Relaxed crystal structures

HfTiNi2Ge2 (P-4m2), relaxed in r2SCAN:
{"group": "P-4m2", "cell": {"a": 4.048, "c": 5.724}, "sites": [["Ti", "1a", 0, 0, 0], ["Hf", "1c", 0.5, 0.5, 0.5], ["Ge", "1b", 0.5, 0.5, 0], ["Ge", "1d", 0, 0, 0.5], ["Ni", "2g", 0, 0.5, 0.2397]]}
